Relaxed structures: P21/c Mg3P2O8(011) on Pnma SrZnO2(100)

2 cells of Mg3P2O8(011) on 3 of SrZnO2(100), with [100] along [010]; the film is strained by +3.3% and −2.5% in the plane and +0.1% along its normal. The learned potential PET-MAD placed the film on the substrate, for up to three pairs of terminations. DFT then relaxed up to 6 Å on each side of the interface, with the rest of the substrate held and the rest of the film rigid, and the same atoms of each slab alone.

The interface (48 Mg, 212 O, 32 P, 42 Sr and 42 Zn atoms), relaxed in r2SCAN+rVV10:
376
Lattice="9.9988 0 0 0 11.318 0 0 0 56" pbc="T T F"
O 0.835 5.927 6.541
O 4.168 5.927 6.541
O 7.501 5.927 6.541
Zn 2.503 6.968 6.633
Zn 5.836 6.968 6.633
Zn 9.168 6.968 6.633
Sr 2.502 4.058 7.202
Sr 5.835 4.058 7.202
Sr 9.168 4.058 7.202
O 2.496 8.292 7.907
O 5.829 8.292 7.907
O 9.162 8.292 7.907
O 0.835 2.784 8.307
O 4.168 2.784 8.307
O 7.501 2.784 8.307
Zn 2.501 9.787 9.097
Zn 5.834 9.787 9.097
Zn 9.167 9.787 9.097
Sr 0.832 7.146 9.336
Sr 4.165 7.146 9.336
Sr 7.498 7.146 9.336
O 2.5 5.163 9.476
O 5.833 5.163 9.476
O 9.166 5.163 9.476
O 0.834 10.802 9.527
O 4.167 10.802 9.527
O 7.5 10.802 9.527
Sr 2.5 1.43 9.785
Sr 5.833 1.43 9.785
Sr 9.165 1.43 9.785
Zn 0.834 4.127 9.807
Zn 4.167 4.127 9.807
Zn 7.5 4.127 9.807
O 2.498 8.424 10.72
O 5.83 8.424 10.72
O 9.163 8.424 10.72
O 0.832 2.89 11.263
O 4.165 2.89 11.263
O 7.498 2.89 11.263
Sr 0.833 9.835 12.045
Sr 4.165 9.835 12.045
Sr 7.498 9.835 12.045
Zn 2.5 7.133 12.157
Zn 5.833 7.133 12.157
Zn 9.165 7.133 12.157
O 2.5 0.456 12.363
O 5.833 0.456 12.363
O 9.165 0.456 12.363
O 0.833 6.115 12.477
O 4.166 6.115 12.477
O 7.499 6.115 12.477
Zn 0.833 1.474 12.683
Zn 4.166 1.474 12.683
Zn 7.499 1.474 12.683
Sr 2.5 4.171 12.756
Sr 5.833 4.171 12.756
Sr 9.165 4.171 12.756
O 2.5 8.575 13.578
O 5.833 8.575 13.578
O 9.165 8.575 13.578
O 0.833 2.743 14.158
O 4.166 2.743 14.158
O 7.499 2.743 14.158
Sr 0.833 7.147 14.98
Sr 4.166 7.147 14.98
Sr 7.499 7.147 14.98
Zn 2.5 9.844 15.053
Zn 5.833 9.844 15.053
Zn 9.165 9.844 15.053
O 2.5 5.202 15.259
O 5.833 5.202 15.259
O 9.165 5.202 15.259
O 0.833 10.861 15.373
O 4.166 10.861 15.373
O 7.499 10.861 15.373
Zn 0.833 4.185 15.579
Zn 4.166 4.185 15.579
Zn 7.499 4.185 15.579
Sr 2.5 1.488 15.652
Sr 5.833 1.488 15.652
Sr 9.165 1.488 15.652
O 2.5 8.402 16.474
O 5.833 8.402 16.474
O 9.165 8.402 16.474
O 0.833 2.916 17.053
O 4.166 2.916 17.053
O 7.499 2.916 17.053
Zn 2.5 7.133 17.948
Zn 5.833 7.133 17.948
Zn 9.165 7.133 17.948
Sr 0.833 9.83 17.876
Sr 4.166 9.83 17.876
Sr 7.499 9.83 17.876
O 2.5 0.456 18.154
O 5.833 0.456 18.154
O 9.165 0.456 18.154
O 0.833 6.115 18.268
O 4.166 6.115 18.268
O 7.499 6.115 18.268
Zn 0.833 1.474 18.475
Zn 4.166 1.474 18.475
Zn 7.499 1.474 18.475
Sr 2.5 4.171 18.547
Sr 5.833 4.171 18.547
Sr 9.165 4.171 18.547
O 2.5 8.575 19.369
O 5.833 8.575 19.369
O 9.165 8.575 19.369
O 0.833 2.743 19.949
O 4.166 2.743 19.949
O 7.499 2.743 19.949
Sr 0.833 7.147 20.771
Sr 4.166 7.147 20.771
Sr 7.499 7.147 20.771
Zn 2.5 9.844 20.844
Zn 5.833 9.844 20.844
Zn 9.165 9.844 20.844
O 2.5 5.202 21.05
O 5.833 5.202 21.05
O 9.165 5.202 21.05
O 0.833 10.861 21.164
O 4.166 10.861 21.164
O 7.499 10.861 21.164
Zn 0.834 4.179 21.296
Zn 4.192 4.164 21.32
Zn 7.48 4.165 21.331
Sr 2.512 1.476 21.475
Sr 5.851 1.496 21.478
Sr 9.162 1.481 21.482
O 5.836 8.452 22.23
O 2.453 8.445 22.261
O 9.192 8.455 22.267
O 0.85 2.926 22.799
O 4.242 2.876 22.811
O 7.461 2.9 22.828
Sr 0.819 9.947 23.582
Sr 7.551 9.879 23.614
Sr 4.036 9.881 23.705
Zn 2.387 7.243 23.805
Zn 9.281 7.209 23.772
Zn 5.803 7.256 23.763
O 9.216 0.609 23.898
Sr 2.576 4.269 23.944
O 0.855 5.999 23.938
O 4.109 6.233 23.901
O 7.541 6.27 23.901
O 2.496 0.651 23.97
Sr 9.126 4.248 23.955
Sr 5.862 4.322 24.185
Zn 0.836 1.627 24.411
O 5.912 0.501 24.468
Zn 4.19 1.556 24.529
Zn 7.65 1.538 24.712
O 5.711 8.75 25.076
O 9.599 8.398 25.246
O 2.366 8.602 25.206
O 4.059 3.172 25.652
O 0.802 3.154 25.818
O 7.855 3.205 25.77
O 7.841 10.105 26.097
Mg 5.863 10.47 26.148
O 5.82 5.644 26.321
O 3.941 10.661 26.28
Sr 7.566 7.622 26.404
Sr 4.054 7.417 26.467
Mg 0.933 9.038 26.515
Sr 0.684 5.784 26.564
O 8.819 0.905 26.823
Zn 2.446 3.098 26.84
Zn 7.266 4.578 26.965
Zn 4.59 4.438 27.071
Mg 9.341 2.679 27.189
P 8.169 10.957 27.339
O 2.832 5.177 27.4
O 2.96 1.336 27.513
O 8.582 5.8 27.497
P 3.17 11.123 27.498
O 1.781 10.474 27.613
O 5.773 8.303 27.937
O 6.737 11.207 27.872
O 0.919 7.73 27.959
O 9.064 10.222 28.343
O 0.096 4.133 28.795
O 3.983 10.871 28.786
O 0.464 1.713 28.906
O 7.315 3.718 28.926
O 5.435 1.986 29.087
O 4.926 4.416 29.094
Mg 3.544 1.591 29.394
O 2.413 3.269 29.369
Mg 8.391 5.491 29.443
P 5.663 7.87 29.391
Mg 0.633 10.975 29.392
P 0.879 3.045 29.536
P 5.953 3.349 29.531
Mg 3.138 5.309 29.488
P 0.733 7.702 29.479
Mg 5.838 11.047 29.578
O 4.221 7.363 29.652
O 6.708 6.811 29.807
O 9.295 7.367 29.878
O 1.693 6.646 30.075
O 1.193 9.05 30.092
O 6.02 9.099 30.281
O 2.319 0.515 30.662
O 7.33 0.453 30.678
Mg 2.888 8.198 30.855
Mg 7.795 8.203 30.876
O 0.637 3.086 31.055
O 6.039 3.326 31.079
O 9.765 0.285 31.316
O 4.71 0.551 31.286
O 3.443 5.07 31.61
O 8.46 5.11 31.593
P 3.343 0.027 31.74
P 8.329 11.294 31.734
O 3.374 9.827 31.906
O 8.274 9.776 31.95
Mg 1.089 1.443 32.124
Mg 6.246 1.579 32.059
Mg 0.113 4.308 32.505
Mg 5.113 4.308 32.505
O 2.969 7.325 32.68
O 7.968 7.325 32.68
P 2.948 5.799 32.889
P 7.948 5.799 32.889
O 2.849 0.739 33.001
O 7.848 0.739 33.001
O 1.525 5.414 33.28
O 6.525 5.414 33.28
O 0.367 2.606 33.513
O 5.367 2.606 33.513
Mg 3.535 8.892 33.696
Mg 8.534 8.892 33.696
O 3.948 5.351 33.964
O 8.947 5.351 33.964
O 0.223 8.059 34.493
O 5.222 8.059 34.493
O 4.648 10.439 34.599
O 9.647 10.439 34.599
O 2.084 9.794 34.654
O 7.083 9.794 34.654
P 0.35 2.52 35.046
P 5.35 2.52 35.046
Mg 3.013 0.303 35.071
Mg 8.012 0.303 35.071
Mg 0.51 5.965 35.071
Mg 5.51 5.965 35.071
P 0.676 9.408 35.094
P 5.676 9.408 35.094
O 1.379 1.489 35.54
O 6.379 1.489 35.54
O 3.943 2.135 35.489
O 8.942 2.135 35.489
O 0.806 3.87 35.645
O 5.806 3.87 35.645
O 2.072 6.576 36.18
O 7.071 6.576 36.18
Mg 2.49 3.034 36.445
Mg 7.489 3.034 36.445
O 0.658 9.32 36.627
O 5.657 9.32 36.627
O 4.495 6.519 36.858
O 9.495 6.519 36.858
O 3.174 11.183 37.142
O 8.173 11.183 37.142
P 3.075 6.128 37.251
P 8.074 6.128 37.251
O 3.062 4.601 37.458
O 8.062 4.601 37.458
Mg 0.911 7.618 37.636
Mg 5.91 7.618 37.636
Mg 4.836 10.415 38.033
Mg 9.835 10.415 38.033
O 2.692 2.114 38.208
O 7.691 2.114 38.208
P 2.671 0.588 38.417
P 7.671 0.588 38.417
O 2.572 6.846 38.529
O 7.571 6.846 38.529
O 1.248 0.203 38.807
O 6.248 0.203 38.807
O 0.09 8.713 39.041
O 5.09 8.713 39.041
Mg 3.258 3.682 39.224
Mg 8.258 3.682 39.224
O 3.671 0.14 39.492
O 8.67 0.14 39.492
O 4.945 2.848 40.021
O 9.944 2.848 40.021
O 4.371 5.228 40.126
O 9.37 5.228 40.126
O 1.807 4.583 40.181
O 6.806 4.583 40.181
Mg 0.233 0.754 40.598
Mg 5.233 0.754 40.598
P 0.399 4.197 40.622
P 5.399 4.197 40.622
Mg 2.736 6.411 40.598
Mg 7.735 6.411 40.598
P 0.073 8.627 40.574
P 5.073 8.627 40.574
O 3.666 8.242 41.016
O 8.665 8.242 41.016
O 1.102 7.597 41.068
O 6.102 7.597 41.068
O 0.529 9.977 41.172
O 5.529 9.977 41.172
O 1.795 1.365 41.707
O 6.794 1.365 41.707
Mg 2.213 9.142 41.973
Mg 7.212 9.142 41.973
O 0.381 4.109 42.155
O 5.38 4.109 42.155
O 4.218 1.308 42.386
O 9.217 1.308 42.386
O 2.897 5.972 42.669
O 7.896 5.972 42.669
P 2.798 0.917 42.779
P 7.797 0.917 42.779
O 2.785 10.708 42.985
O 7.785 10.708 42.985
Mg 0.634 2.407 43.163
Mg 5.633 2.407 43.163
Mg 4.543 5.188 43.585
Mg 9.542 5.188 43.585
O 2.443 8.228 43.749
O 7.443 8.228 43.749
P 2.389 6.701 43.944
P 7.388 6.701 43.944
O 2.301 1.669 44.038
O 7.3 1.669 44.038
O 0.952 6.333 44.305
O 5.951 6.333 44.305
O 4.798 3.444 44.604
O 9.797 3.444 44.604
Mg 2.958 9.806 44.827
Mg 7.958 9.806 44.827
O 3.376 6.217 45.025
O 8.375 6.217 45.025
O 4.662 9.048 45.602
O 9.661 9.048 45.602
O 4.073 0.089 45.754
O 9.072 0.089 45.754
O 1.514 10.79 45.771
O 6.513 10.79 45.771
Mg 2.482 1.274 45.986
Mg 7.482 1.274 45.986
P 4.87 3.422 46.145
P 9.869 3.422 46.145
Mg 4.956 6.936 46.121
Mg 9.955 6.936 46.121
P 0.11 10.381 46.282
P 5.109 10.381 46.282
O 0.991 2.492 46.644
O 5.99 2.492 46.644
O 0.277 4.816 46.648
O 5.277 4.816 46.648
O 3.5 2.981 46.681
O 8.5 2.981 46.681
O 1.604 7.495 47.105
O 6.604 7.495 47.105
Mg 2.072 4.178 47.334
Mg 7.071 4.178 47.334
O 0.132 10.28 47.794
O 5.131 10.28 47.794
O 4.008 7.434 47.899
O 9.007 7.434 47.899
P 2.553 7.06 48.277
P 7.552 7.06 48.277
O 2.507 5.553 48.503
O 7.506 5.553 48.503
Mg 0.457 8.547 48.545
Mg 5.456 8.547 48.545
O 2.044 7.881 49.464
O 7.044 7.881 49.464

The strained slab of P21/c Mg3P2O8(011) alone (48 Mg, 128 O and 32 P atoms), relaxed in r2SCAN+rVV10:
208
Lattice="9.9988 0 0 0 11.318 0 0 0 38.4" pbc="T T F"
O 3.706 10.14 7.569
O 8.705 10.14 7.569
O 3.252 1.144 8.534
O 8.251 1.144 8.534
Mg 0.301 9.472 8.477
Mg 5.3 9.472 8.477
P 3.2 10.957 8.76
P 8.2 10.957 8.76
O 1.744 10.59 9.135
O 6.743 10.591 9.135
O 0.638 7.745 9.241
O 5.637 7.745 9.241
Mg 3.694 2.527 9.691
Mg 8.693 2.527 9.691
O 4.143 10.516 9.933
O 9.143 10.516 9.933
O 0.489 1.888 10.379
O 5.489 1.888 10.379
O 2.265 3.722 10.351
O 7.264 3.722 10.351
O 4.777 4.213 10.382
O 9.776 4.213 10.382
P 0.657 7.642 10.753
P 5.657 7.642 10.753
P 0.894 3.281 10.885
P 5.893 3.281 10.885
Mg 0.798 11.085 10.913
Mg 5.797 11.085 10.913
Mg 3.282 5.427 11.045
Mg 8.282 5.427 11.045
O 1.698 6.62 11.275
O 6.697 6.62 11.275
O 4.255 7.228 11.262
O 9.255 7.228 11.262
O 1.099 8.976 11.435
O 6.098 8.976 11.435
O 2.383 0.496 12.007
O 7.382 0.496 12.007
Mg 2.811 8.217 12.203
Mg 7.811 8.217 12.203
O 0.958 3.262 12.427
O 5.957 3.262 12.427
O 4.806 0.378 12.726
O 9.806 0.378 12.726
O 3.458 5.033 12.995
O 8.457 5.033 12.995
P 3.369 0.006 13.088
P 8.368 0.006 13.088
O 3.316 9.796 13.28
O 8.315 9.796 13.28
Mg 1.216 1.517 13.45
Mg 6.216 1.517 13.45
Mg 0.127 4.298 13.871
Mg 5.127 4.298 13.871
O 2.983 7.315 14.047
O 7.982 7.315 14.047
P 2.963 5.789 14.256
P 7.962 5.789 14.256
O 2.863 0.729 14.367
O 7.863 0.729 14.367
O 1.539 5.404 14.646
O 6.539 5.404 14.646
O 0.381 2.596 14.879
O 5.381 2.596 14.879
Mg 3.549 8.883 15.062
Mg 8.549 8.883 15.062
O 3.962 5.341 15.33
O 8.962 5.341 15.33
O 0.237 8.049 15.86
O 5.236 8.049 15.86
O 2.098 9.784 16.02
O 7.097 9.784 16.02
O 4.662 10.429 15.965
O 9.662 10.429 15.965
Mg 3.027 0.294 16.437
Mg 8.026 0.294 16.437
P 0.365 2.51 16.413
P 5.364 2.51 16.413
Mg 0.524 5.955 16.437
Mg 5.524 5.955 16.437
P 0.691 9.398 16.46
P 5.69 9.398 16.46
O 1.393 1.48 16.907
O 6.393 1.48 16.907
O 3.957 2.125 16.855
O 8.957 2.125 16.855
O 0.82 3.86 17.011
O 5.82 3.86 17.011
O 2.086 6.566 17.546
O 7.086 6.566 17.546
Mg 2.504 3.025 17.811
Mg 7.503 3.025 17.811
O 0.672 9.31 17.994
O 5.671 9.31 17.994
O 4.509 6.509 18.225
O 9.509 6.509 18.225
O 3.188 11.173 18.508
O 8.187 11.173 18.508
P 3.089 6.118 18.618
P 8.088 6.118 18.618
O 3.076 4.591 18.824
O 8.076 4.591 18.824
Mg 0.925 7.608 19.002
Mg 5.924 7.608 19.002
Mg 4.85 10.405 19.399
Mg 9.849 10.405 19.399
O 2.706 2.104 19.574
O 7.705 2.104 19.574
P 2.686 0.578 19.783
P 7.685 0.578 19.783
O 2.586 6.836 19.895
O 7.586 6.836 19.895
O 1.262 0.193 20.174
O 6.262 0.193 20.174
O 0.104 8.703 20.407
O 5.104 8.703 20.407
Mg 3.272 3.672 20.59
Mg 8.272 3.672 20.59
O 3.685 0.13 20.858
O 8.685 0.13 20.858
O 4.959 2.838 21.387
O 9.959 2.838 21.387
O 1.821 4.574 21.548
O 6.82 4.574 21.548
O 4.385 5.218 21.493
O 9.384 5.218 21.493
P 0.088 8.617 21.94
P 5.087 8.617 21.94
Mg 0.247 0.745 21.965
Mg 5.247 0.745 21.965
P 0.413 4.187 21.988
P 5.413 4.187 21.988
Mg 2.75 6.401 21.965
Mg 7.749 6.401 21.965
O 1.116 7.587 22.434
O 6.116 7.587 22.434
O 3.68 8.232 22.383
O 8.68 8.232 22.383
O 0.543 9.967 22.539
O 5.543 9.967 22.539
O 1.809 1.355 23.074
O 6.809 1.355 23.074
Mg 2.227 9.132 23.339
Mg 7.226 9.132 23.339
O 0.395 4.099 23.521
O 5.394 4.099 23.521
O 4.232 1.299 23.752
O 9.232 1.299 23.752
O 2.911 5.963 24.036
O 7.91 5.963 24.036
P 2.812 0.907 24.145
P 7.811 0.907 24.145
O 2.799 10.698 24.352
O 7.799 10.698 24.352
Mg 0.648 2.397 24.53
Mg 5.647 2.397 24.53
Mg 4.557 5.178 24.951
Mg 9.556 5.178 24.951
O 2.458 8.218 25.115
O 7.457 8.218 25.115
P 2.403 6.691 25.311
P 7.403 6.691 25.311
O 2.315 1.659 25.404
O 7.314 1.659 25.404
O 0.966 6.323 25.672
O 5.965 6.323 25.672
O 4.812 3.434 25.97
O 9.811 3.434 25.97
Mg 2.972 9.796 26.194
Mg 7.972 9.796 26.194
O 3.39 6.207 26.392
O 8.389 6.207 26.392
O 4.676 9.038 26.969
O 9.675 9.038 26.969
O 4.087 0.079 27.12
O 9.086 0.079 27.12
O 1.528 10.78 27.137
O 6.527 10.78 27.137
Mg 2.497 1.264 27.353
Mg 7.496 1.264 27.353
P 4.884 3.413 27.511
P 9.883 3.413 27.511
Mg 4.97 6.926 27.488
Mg 9.969 6.926 27.488
P 0.124 10.371 27.648
P 5.123 10.371 27.648
O 1.005 2.482 28.011
O 6.004 2.482 28.011
O 3.514 2.971 28.048
O 8.514 2.971 28.048
O 0.291 4.806 28.014
O 5.291 4.806 28.014
O 1.619 7.485 28.471
O 6.618 7.485 28.471
Mg 2.086 4.168 28.701
Mg 7.085 4.168 28.701
O 0.146 10.27 29.161
O 5.146 10.27 29.161
O 4.022 7.424 29.265
O 9.021 7.424 29.265
P 2.567 7.05 29.644
P 7.566 7.05 29.644
O 2.521 5.543 29.869
O 7.521 5.543 29.869
Mg 0.471 8.537 29.911
Mg 5.47 8.537 29.911
O 2.059 7.872 30.831
O 7.058 7.872 30.831

The interface (48 Mg, 212 O, 32 P, 42 Sr and 42 Zn atoms), relaxed in r2SCAN+rVV10:
376
Lattice="9.9988 0 0 0 11.318 0 0 0 57.6" pbc="T T F"
O 2.501 0.58 6.999
O 5.834 0.58 6.999
O 9.167 0.58 6.999
Sr 0.835 10.023 7.221
Sr 4.168 10.023 7.221
Sr 7.501 10.023 7.221
Zn 0.835 1.593 7.382
Zn 4.168 1.593 7.382
Zn 7.501 1.593 7.382
O 2.501 8.606 8.177
O 5.833 8.606 8.177
O 9.166 8.606 8.177
O 0.831 2.663 8.855
O 4.163 2.663 8.855
O 7.497 2.663 8.855
Sr 0.831 7.117 9.601
Sr 4.164 7.117 9.601
Sr 7.497 7.117 9.601
Zn 2.5 9.799 9.751
Zn 5.833 9.799 9.751
Zn 9.165 9.799 9.751
O 0.833 10.814 9.828
O 4.166 10.814 9.828
O 7.499 10.814 9.828
Zn 0.834 4.197 10.041
Zn 4.167 4.197 10.041
Zn 7.5 4.197 10.041
O 2.499 5.306 10.008
O 5.832 5.306 10.008
O 9.165 5.306 10.008
Sr 2.499 1.556 10.259
Sr 5.831 1.556 10.259
Sr 9.164 1.556 10.259
O 2.496 8.426 11.116
O 5.829 8.426 11.116
O 9.162 8.426 11.116
O 0.832 2.927 11.66
O 4.165 2.927 11.66
O 7.498 2.927 11.66
Zn 2.5 7.133 12.543
Zn 5.833 7.133 12.543
Zn 9.165 7.133 12.543
Sr 0.832 9.834 12.522
Sr 4.165 9.834 12.522
Sr 7.498 9.834 12.522
O 2.5 0.456 12.749
O 5.833 0.456 12.749
O 9.165 0.456 12.749
O 0.833 6.115 12.863
O 4.166 6.115 12.863
O 7.499 6.115 12.863
Zn 0.833 1.474 13.069
Zn 4.166 1.474 13.069
Zn 7.499 1.474 13.069
Sr 2.5 4.171 13.141
Sr 5.833 4.171 13.141
Sr 9.165 4.171 13.141
O 2.5 8.575 13.964
O 5.833 8.575 13.964
O 9.165 8.575 13.964
O 0.833 2.743 14.543
O 4.166 2.743 14.543
O 7.499 2.743 14.543
Sr 0.833 7.147 15.366
Sr 4.166 7.147 15.366
Sr 7.499 7.147 15.366
Zn 2.5 9.844 15.438
Zn 5.833 9.844 15.438
Zn 9.165 9.844 15.438
O 2.5 5.202 15.644
O 5.833 5.202 15.644
O 9.165 5.202 15.644
O 0.833 10.861 15.758
O 4.166 10.861 15.758
O 7.499 10.861 15.758
Sr 2.5 1.488 16.037
Sr 5.833 1.488 16.037
Sr 9.165 1.488 16.037
Zn 0.833 4.185 15.964
Zn 4.166 4.185 15.964
Zn 7.499 4.185 15.964
O 2.5 8.402 16.859
O 5.833 8.402 16.859
O 9.165 8.402 16.859
O 0.833 2.916 17.439
O 4.166 2.916 17.439
O 7.499 2.916 17.439
Zn 2.5 7.133 18.334
Zn 5.833 7.133 18.334
Zn 9.165 7.133 18.334
Sr 0.833 9.83 18.261
Sr 4.166 9.83 18.261
Sr 7.499 9.83 18.261
O 2.5 0.456 18.54
O 5.833 0.456 18.54
O 9.165 0.456 18.54
O 0.833 6.115 18.654
O 4.166 6.115 18.654
O 7.499 6.115 18.654
Zn 0.833 1.474 18.86
Zn 4.166 1.474 18.86
Zn 7.499 1.474 18.86
Sr 2.5 4.171 18.932
Sr 5.833 4.171 18.932
Sr 9.165 4.171 18.932
O 2.5 8.575 19.755
O 5.833 8.575 19.755
O 9.165 8.575 19.755
O 0.833 2.743 20.334
O 4.166 2.743 20.334
O 7.499 2.743 20.334
Sr 0.833 7.147 21.157
Sr 4.166 7.147 21.157
Sr 7.499 7.147 21.157
Zn 2.5 9.844 21.229
Zn 5.833 9.844 21.229
Zn 9.165 9.844 21.229
O 2.5 5.202 21.435
O 5.833 5.202 21.435
O 9.165 5.202 21.435
O 0.833 10.861 21.549
O 4.166 10.861 21.549
O 7.499 10.861 21.549
Sr 2.506 1.518 21.814
Sr 5.825 1.501 21.808
Sr 9.168 1.507 21.79
Zn 0.837 4.231 21.781
Zn 4.169 4.235 21.793
Zn 7.492 4.205 21.772
O 2.516 8.408 22.601
O 5.831 8.436 22.646
O 9.168 8.442 22.659
O 0.796 2.904 23.213
O 4.209 2.93 23.231
O 7.491 2.923 23.285
Sr 7.507 9.848 23.913
Sr 0.878 9.867 23.931
O 0.846 5.997 24.121
Zn 5.796 7.091 24.093
Zn 9.257 7.113 24.118
Sr 4.128 9.789 24.091
O 4.194 5.997 24.159
O 7.523 6.135 24.248
Zn 2.519 7.109 24.187
O 5.819 0.435 24.387
O 9.197 0.394 24.417
O 2.496 0.624 24.518
Zn 4.243 1.576 24.62
Zn 7.509 1.473 24.662
Zn 0.738 1.597 24.654
Sr 2.489 4.221 24.702
Sr 9.135 4.243 24.673
Sr 5.892 4.24 24.793
O 2.436 8.629 25.36
O 6.01 8.536 25.466
O 9.346 8.533 25.586
O 0.789 2.812 26.215
O 4.279 2.834 26.202
O 7.655 2.194 26.391
Zn 7.694 8.123 26.399
Zn 1.024 8.63 26.63
Zn 5.46 9.579 26.926
O 2.595 5.282 26.979
Sr 2.486 1.106 27.064
O 8.492 5.057 27.05
Sr 9.126 0.253 27.205
Sr 5.815 1.295 27.469
O 7.301 9.976 27.504
O 1.203 10.409 27.479
O 4.114 10.673 27.452
Mg 9.948 3.84 27.695
Mg 4.222 4.258 27.723
O 6.073 4.939 27.753
O 7.33 7.109 28.031
P 7.454 5.536 28.095
O 2.046 7.529 28.15
P 2.18 6 28.283
Mg 2.687 9.503 28.534
O 0.836 5.39 28.767
O 9.728 2.294 28.918
O 4.216 2.621 28.901
Mg 7.558 8.855 29.115
O 3.328 5.557 29.238
O 7.952 5.181 29.501
O 4.446 8.105 29.926
O 9.299 8.09 29.952
O 8.764 10.483 30.031
O 1.216 9.81 30.185
O 6.173 9.899 30.179
O 3.708 10.484 30.167
P 9.583 2.382 30.442
P 4.453 2.541 30.42
Mg 9.632 5.9 30.43
P 9.788 9.429 30.549
Mg 4.549 6.128 30.629
P 4.753 9.44 30.591
O 5.607 1.549 30.731
Mg 7.188 0.194 30.793
Mg 2.127 0.155 30.855
O 8.134 2.043 30.858
O 0.009 3.762 31.005
O 4.951 3.885 31.004
O 0.568 1.397 31.117
O 3.135 2.063 31.055
O 1.147 6.521 31.717
O 6.155 6.582 31.729
Mg 6.69 3.07 31.82
Mg 1.637 3.009 31.966
O 4.742 9.325 32.138
O 9.695 9.344 32.101
O 3.581 6.533 32.39
O 8.592 6.495 32.364
O 2.292 11.123 32.736
O 7.285 11.157 32.706
P 2.162 6.115 32.792
P 7.177 6.12 32.785
O 2.178 4.583 33
O 7.143 4.585 32.984
Mg 0.004 7.622 33.117
Mg 5.024 7.626 33.174
Mg 3.952 10.403 33.585
Mg 8.951 10.403 33.585
O 1.808 2.102 33.76
O 6.807 2.102 33.76
P 1.788 0.576 33.969
P 6.787 0.576 33.969
O 1.688 6.834 34.081
O 6.687 6.834 34.081
O 0.364 0.191 34.359
O 5.364 0.191 34.359
O 4.206 8.701 34.593
O 9.205 8.701 34.593
Mg 2.374 3.67 34.776
Mg 7.374 3.67 34.776
O 2.787 0.128 35.044
O 7.787 0.128 35.044
O 4.061 2.836 35.573
O 9.061 2.836 35.573
O 0.923 4.571 35.733
O 5.922 4.571 35.733
O 3.487 5.216 35.678
O 8.486 5.216 35.678
P 4.189 8.615 36.126
P 9.188 8.615 36.126
Mg 4.349 0.743 36.15
Mg 9.348 0.743 36.15
P 4.515 4.185 36.174
P 9.514 4.185 36.174
Mg 1.852 6.399 36.15
Mg 6.851 6.399 36.15
O 0.218 7.585 36.62
O 5.218 7.585 36.62
O 2.782 8.23 36.568
O 7.781 8.23 36.568
O 4.645 9.965 36.724
O 9.644 9.965 36.724
O 0.911 1.353 37.259
O 5.91 1.353 37.259
Mg 1.329 9.13 37.525
Mg 6.328 9.13 37.525
O 4.496 4.097 37.707
O 9.495 4.097 37.707
O 3.334 1.297 37.938
O 8.334 1.297 37.938
O 2.013 5.96 38.221
O 7.012 5.96 38.221
P 1.914 0.905 38.331
P 6.913 0.905 38.331
O 1.901 10.696 38.537
O 6.901 10.696 38.537
Mg 4.749 2.395 38.715
Mg 9.749 2.395 38.715
Mg 3.675 5.192 39.112
Mg 8.674 5.192 39.112
O 1.531 8.209 39.288
O 6.53 8.209 39.288
P 1.511 6.683 39.497
P 6.51 6.683 39.497
O 1.411 1.623 39.608
O 6.41 1.623 39.608
O 0.087 6.298 39.887
O 5.087 6.298 39.887
O 3.929 3.49 40.12
O 8.928 3.49 40.12
Mg 2.097 9.777 40.303
Mg 7.097 9.777 40.303
O 2.51 6.235 40.571
O 7.509 6.235 40.571
O 3.784 8.943 41.101
O 8.784 8.943 41.101
O 3.21 0.005 41.206
O 8.209 0.005 41.206
O 0.646 10.679 41.261
O 5.645 10.679 41.261
Mg 1.575 1.188 41.678
Mg 6.574 1.188 41.678
P 3.912 3.404 41.654
P 8.911 3.404 41.654
Mg 4.072 6.85 41.678
Mg 9.071 6.85 41.678
P 4.238 10.292 41.701
P 9.237 10.292 41.701
O 4.941 2.374 42.147
O 9.94 2.374 42.147
O 2.505 3.019 42.096
O 7.504 3.019 42.096
O 4.368 4.754 42.252
O 9.367 4.754 42.252
O 0.634 7.46 42.787
O 5.633 7.46 42.787
Mg 1.052 3.919 43.052
Mg 6.051 3.919 43.052
O 4.219 10.204 43.235
O 9.219 10.204 43.235
O 3.057 7.404 43.466
O 8.057 7.404 43.466
O 1.736 0.75 43.749
O 6.735 0.75 43.749
P 1.637 7.012 43.859
P 6.636 7.012 43.859
O 1.624 5.485 44.065
O 6.624 5.485 44.065
Mg 4.472 8.502 44.243
Mg 9.472 8.502 44.243
Mg 3.382 11.283 44.665
Mg 8.381 11.283 44.665
O 1.282 3.005 44.828
O 6.282 3.005 44.828
P 1.228 1.478 45.024
P 6.228 1.478 45.024
O 1.14 7.764 45.118
O 6.139 7.764 45.118
O 4.79 1.11 45.385
O 9.79 1.11 45.385
O 3.637 9.539 45.683
O 8.636 9.539 45.683
Mg 1.797 4.583 45.907
Mg 6.797 4.583 45.907
O 2.215 0.994 46.105
O 7.214 0.994 46.105
O 3.501 3.825 46.682
O 8.5 3.825 46.682
O 2.912 6.184 46.834
O 7.911 6.184 46.834
O 0.353 5.567 46.851
O 5.352 5.567 46.851
Mg 1.321 7.369 47.066
Mg 6.321 7.369 47.066
Mg 3.795 1.714 47.201
Mg 8.794 1.714 47.201
P 3.709 9.518 47.225
P 8.708 9.518 47.225
P 3.948 5.158 47.362
P 8.947 5.158 47.362
O 4.829 8.588 47.724
O 9.829 8.588 47.724
O 4.116 10.911 47.727
O 9.115 10.911 47.727
O 2.339 9.076 47.761
O 7.339 9.076 47.761
O 0.444 2.272 48.184
O 5.443 2.272 48.184
Mg 0.911 10.274 48.414
Mg 5.91 10.274 48.414
O 3.971 5.057 48.874
O 8.97 5.057 48.874
O 2.847 2.211 48.978
O 7.846 2.211 48.978
P 1.392 1.837 49.357
P 6.391 1.837 49.357
O 1.346 0.33 49.582
O 6.346 0.33 49.582
Mg 4.295 3.325 49.625
Mg 9.294 3.325 49.625
O 0.883 2.659 50.544
O 5.883 2.659 50.544
